Relaxed structures: SnS on InSe

In the stack, the two sheets are strained by up to about 3% to share a cell.

The stack (In30S24Se30Sn24), relaxed in r2SCAN+rVV10:
108
Lattice="11.9026 0 0 1.8126 17.4763 0 0 0 25.6867" pbc="T T F"
Se 3.941 2.32 6.992
Se 7.91 2.318 6.99
Se 11.871 2.326 6.99
Se 1.918 5.817 6.989
Se 5.891 5.817 6.992
Se 9.857 5.82 7
Se 3.87 9.323 6.987
Se 7.841 9.313 6.994
Se 11.804 9.313 6.991
Se 1.851 12.817 6.988
Se 5.819 12.809 6.987
Se 9.787 12.808 6.991
Se 3.798 16.307 6.983
Se 7.772 16.302 6.99
Se 11.735 16.307 6.992
In 0.002 0.009 8.274
In 3.968 0 8.27
In 7.936 0.006 8.279
In 1.953 3.499 8.271
In 5.924 3.498 8.268
In 9.885 3.501 8.279
In 3.9 7.006 8.26
In 7.866 6.998 8.28
In 11.842 7.001 8.279
In 1.879 10.502 8.268
In 5.854 10.496 8.273
In 9.821 10.496 8.279
In 3.836 13.994 8.269
In 7.797 13.987 8.274
In 11.765 13.991 8.274
In 3.901 7.001 11.036
In 1.868 10.504 11.049
In 0.002 0.018 11.068
In 7.941 0.005 11.074
In 1.946 3.496 11.059
In 5.925 3.493 11.054
In 9.889 3.502 11.076
In 7.877 7.001 11.074
In 11.835 6.999 11.075
In 5.86 10.502 11.062
In 9.822 10.494 11.077
In 3.837 14.004 11.056
In 7.8 13.975 11.067
In 11.764 14.001 11.067
In 5.778 17.467 11.054
Se 3.943 2.305 12.328
Se 1.939 5.815 12.336
Se 5.873 5.815 12.33
Se 3.86 9.321 12.315
Se 1.858 12.824 12.336
Se 7.766 16.29 12.347
Se 7.902 2.321 12.363
Se 11.876 2.328 12.37
Se 9.856 5.817 12.374
Se 7.836 9.317 12.368
Se 11.816 9.319 12.366
Se 5.812 12.812 12.36
Se 9.79 12.811 12.367
Se 3.797 16.311 12.359
Se 11.743 16.312 12.368
Sn 0.133 0.028 15.717
Sn 6.095 0.048 15.741
Sn 9.372 2.946 15.724
Sn 9.957 8.761 15.731
Sn 7.302 11.674 15.723
Sn 4.629 14.589 15.724
Sn 10.57 14.586 15.722
Sn 3.414 2.97 15.776
Sn 0.719 5.864 15.766
Sn 6.719 5.864 15.767
Sn 4.041 8.764 15.792
Sn 1.342 11.664 15.759
S 3.463 0.31 16.118
S 9.41 0.308 16.128
S 0.777 3.217 16.139
S 6.739 3.219 16.126
S 4.07 6.117 16.125
S 1.391 9.023 16.133
S 7.334 9.039 16.149
S 4.672 11.947 16.124
S 10.615 11.947 16.137
S 1.998 14.864 16.121
S 7.947 14.872 16.124
S 9.998 6.129 16.16
S 0.491 0.312 18.255
S 6.44 0.309 18.285
S 3.767 3.216 18.316
S 9.715 3.224 18.267
S 1.097 6.13 18.297
S 7.038 6.134 18.314
S 4.367 9.044 18.334
S 10.324 9.05 18.263
S 1.699 11.96 18.292
S 7.648 11.965 18.26
S 4.976 14.876 18.262
S 10.927 14.876 18.26
Sn 3.113 0.033 18.661
Sn 9.064 0.034 18.672
Sn 0.433 2.943 18.677
Sn 6.397 2.946 18.675
Sn 3.724 5.856 18.673
Sn 9.663 5.856 18.695
Sn 1.043 8.768 18.675
Sn 6.999 8.772 18.692
Sn 4.328 11.686 18.674
Sn 10.27 11.682 18.676
Sn 1.648 14.598 18.666
Sn 7.6 14.597 18.667
